Relaxed crystal structures

Na2LiGdBr6 (R3), relaxed in r2SCAN+rVV10:
{"group": "R3", "cell": {"a": 7.174, "c": 19.307}, "sites": [["Na", "3a", 0, 0, 0], ["Na", "3a", 0, 0, 0.4958], ["Li", "3a", 0, 0, 0.199], ["Gd", "3a", 0, 0, 0.692], ["Br", "9b", 0.0342, 0.6922, 0.268], ["Br", "9b", 0.041, 0.3471, 0.7706]]}

Rb3Na3Gd2Br12 (P1), relaxed in r2SCAN+rVV10:
{"group": "P1", "cell": {"a": 7.496, "b": 7.991, "c": 10.965, "alpha": 89.52, "beta": 90.31, "gamma": 89.31}, "sites": [["Gd", "1a", 0, 0, 0], ["Gd", "1a", 0.4941, 0.5061, 0.4891], ["Na", "1a", -0.0087, 0.0084, 0.489], ["Na", "1a", 0.501, 0.4933, -0.0039], ["Na", "1a", 0.5221, 0.9239, 0.2452], ["Rb", "1a", 0.9776, 0.4241, 0.2446], ["Rb", "1a", 0.4618, 0.078, 0.7421], ["Rb", "1a", 0.0203, 0.5864, 0.7434], ["Br", "1a", 0.1328, 0.016, 0.2409], ["Br", "1a", 0.4051, 0.5641, 0.2438], ["Br", "1a", 0.908, 1.0045, 0.75], ["Br", "1a", 0.5863, 0.4804, 0.7379], ["Br", "1a", 0.6808, 0.1727, 0.0645], ["Br", "1a", 0.7975, 0.7015, 0.4446], ["Br", "1a", 0.3006, 0.8045, 0.9433], ["Br", "1a", 0.1835, 0.3189, 0.5321], ["Br", "1a", 0.1767, 0.3042, 0.9547], ["Br", "1a", 0.3034, 0.8007, 0.542], ["Br", "1a", 0.8089, 0.7047, 0.0403], ["Br", "1a", 0.6634, 0.1965, 0.4306]]}

KNa2GdBr6 (P21), relaxed in r2SCAN+rVV10:
{"group": "P2_1", "cell": {"a": 7.221, "b": 7.881, "c": 10.76, "beta": 91}, "sites": [["Gd", "2a", 0.7527, 0, 0.7574], ["Na", "2a", 0.7445, -0.0026, 0.2445], ["Na", "2a", 0.2776, 0.9081, 0.9924], ["K", "2a", 0.2076, 0.0949, 0.5011], ["Br", "2a", 0.8978, 0.0589, 0.9987], ["Br", "2a", 0.6332, 0.9741, 0.5068], ["Br", "2a", 0.4314, 0.1781, 0.8236], ["Br", "2a", 0.0729, 0.8169, 0.6971], ["Br", "2a", 0.9235, 0.3075, 0.6928], ["Br", "2a", 0.5833, 0.6904, 0.8238]]}

Na3GdBr6 (R-3), relaxed in r2SCAN+rVV10:
{"group": "R-3", "cell": {"a": 7.292, "c": 19.97}, "sites": [["Gd", "3a", 0, 0, 0], ["Na", "3b", 0, 0, 0.5], ["Na", "6c", 0, 0, 0.1894], ["Br", "18f", 0.0187, 0.3185, 0.0847]]}

Na3GdBr6 (R-3), relaxed in r2SCAN:
{"group": "R-3", "cell": {"a": 7.405, "c": 20.025}, "sites": [["Gd", "3a", 0, 0, 0], ["Na", "3b", 0, 0, 0.5], ["Na", "6c", 0, 0, 0.1918], ["Br", "18f", 0.0192, 0.3141, 0.0853]]}

NaGdBr4 (P-1), relaxed in r2SCAN+rVV10:
{"group": "P-1", "cell": {"a": 6.846, "b": 7.075, "c": 7.354, "alpha": 89.97, "beta": 88.21, "gamma": 80.3}, "sites": [["Gd", "2i", 0.2903, 0.8015, 0.0584], ["Na", "2i", 0.278, 0.3175, 0.4498], ["Br", "2i", 0.5927, 0.5004, 0.2145], ["Br", "2i", 0.8989, 0.2761, 0.6198], ["Br", "2i", 0.0765, 0.1998, 0.1144], ["Br", "2i", 0.4397, -0.0013, 0.7467]]}

NaGdBr3Cl (P-1), relaxed in r2SCAN+rVV10:
{"group": "P-1", "cell": {"a": 6.775, "b": 6.869, "c": 7.281, "alpha": 91.26, "beta": 89.24, "gamma": 79.98}, "sites": [["Gd", "2i", 0.2947, 0.7923, 0.057], ["Na", "2i", 0.2818, 0.3205, 0.466], ["Cl", "2i", 0.5816, 0.4993, 0.208], ["Br", "2i", 0.8903, 0.2703, 0.6133], ["Br", "2i", 0.079, 0.2108, 0.1137], ["Br", "2i", 0.4327, -0.0021, 0.745]]}
